Relaxed crystal structures

KThAsSe (R3m), relaxed in r2SCAN:
{"group": "R3m", "cell": {"a": 4.373, "c": 23.019}, "sites": [["Th", "3a", 0, 0, 0], ["K", "3a", 0, 0, 0.5053], ["As", "3a", 0, 0, 0.2704], ["Se", "3a", 0, 0, 0.7405]]}

KZrAsSe (R3m), relaxed in r2SCAN:
{"group": "R3m", "cell": {"a": 3.969, "c": 23.125}, "sites": [["Zr", "3a", 0, 0, 0], ["K", "3a", 0, 0, 0.5044], ["As", "3a", 0, 0, 0.2728], ["Se", "3a", 0, 0, 0.7376]]}

RbZrAsSe (R3m), relaxed in r2SCAN:
{"group": "R3m", "cell": {"a": 3.989, "c": 24.112}, "sites": [["Zr", "3a", 0, 0, 0], ["Rb", "3a", 0, 0, 0.5041], ["As", "3a", 0, 0, 0.2757], ["Se", "3a", 0, 0, 0.7343]]}

BaZrAs2 (R-3m), relaxed in r2SCAN:
{"group": "R-3m", "cell": {"a": 4.105, "c": 22.212}, "sites": [["Zr", "3a", 0, 0, 0], ["Ba", "3b", 0, 0, 0.5], ["As", "6c", 0, 0, 0.2668]]}

RbHfAsSe (P21/m), relaxed in r2SCAN:
{"group": "P2_1/m", "cell": {"a": 6.888, "b": 3.962, "c": 8.327, "beta": 105.91}, "sites": [["Hf", "2e", 0.7694, 0.75, 0.0053], ["Rb", "2e", 0.2557, 0.75, 0.5021], ["As", "2e", 0.9801, 0.25, 0.1891], ["Se", "2e", 0.4783, 0.75, 0.1823]]}

CsHfAsSe (P21/m), relaxed in r2SCAN:
{"group": "P2_1/m", "cell": {"a": 6.919, "b": 3.98, "c": 8.696, "beta": 105.3}, "sites": [["Hf", "2e", 0.7693, 0.75, 0.0048], ["Cs", "2e", 0.255, 0.75, 0.5016], ["As", "2e", 0.9767, 0.25, 0.1797], ["Se", "2e", 0.4753, 0.75, 0.173]]}

RbHfAsSe (P21/m), relaxed in r2SCANh:
{"group": "P2_1/m", "cell": {"a": 6.881, "b": 3.958, "c": 8.324, "beta": 105.91}, "sites": [["Hf", "2e", 0.7696, 0.75, 0.0052], ["Rb", "2e", 0.2556, 0.75, 0.5021], ["As", "2e", 0.9802, 0.25, 0.1893], ["Se", "2e", 0.4782, 0.75, 0.1821]]}

RbHfAsSe (P4/nmm), relaxed in r2SCAN:
{"group": "P4/nmm", "origin": 2, "cell": {"a": 5.074, "c": 10.069}, "sites": [["As", "2a", 0.75, 0.25, 0], ["Hf", "2c", 0.25, 0.25, 0.0828], ["Se", "2c", 0.25, 0.25, 0.3251], ["Rb", "2c", 0.25, 0.25, 0.6716]]}

RbHfAsSe (Pmmn), relaxed in r2SCAN:
{"group": "Pmmn", "origin": 2, "cell": {"a": 5.293, "b": 4.731, "c": 10.19}, "sites": [["As", "2b", 0.25, 0.75, 0.9615], ["Hf", "2a", 0.25, 0.25, 0.0805], ["Se", "2a", 0.25, 0.25, 0.3215], ["Rb", "2a", 0.25, 0.25, 0.6643]]}

RbHfAsS (R3m), relaxed in r2SCAN:
{"group": "R3m", "cell": {"a": 7.761, "c": 23.623}, "sites": [["Hf", "3a", 0, 0, 0.998], ["Hf", "9b", 0.5044, 0.4956, 0.001], ["Rb", "3a", 0, 0, 0.4952], ["Rb", "9b", 0.5085, 0.4915, 0.5011], ["As", "9b", 0.499, 0.501, 0.2707], ["S", "3a", 0, 0, 0.279], ["S", "9b", 0.4992, 0.5008, 0.7272], ["As", "3a", 0, 0, 0.7342]]}
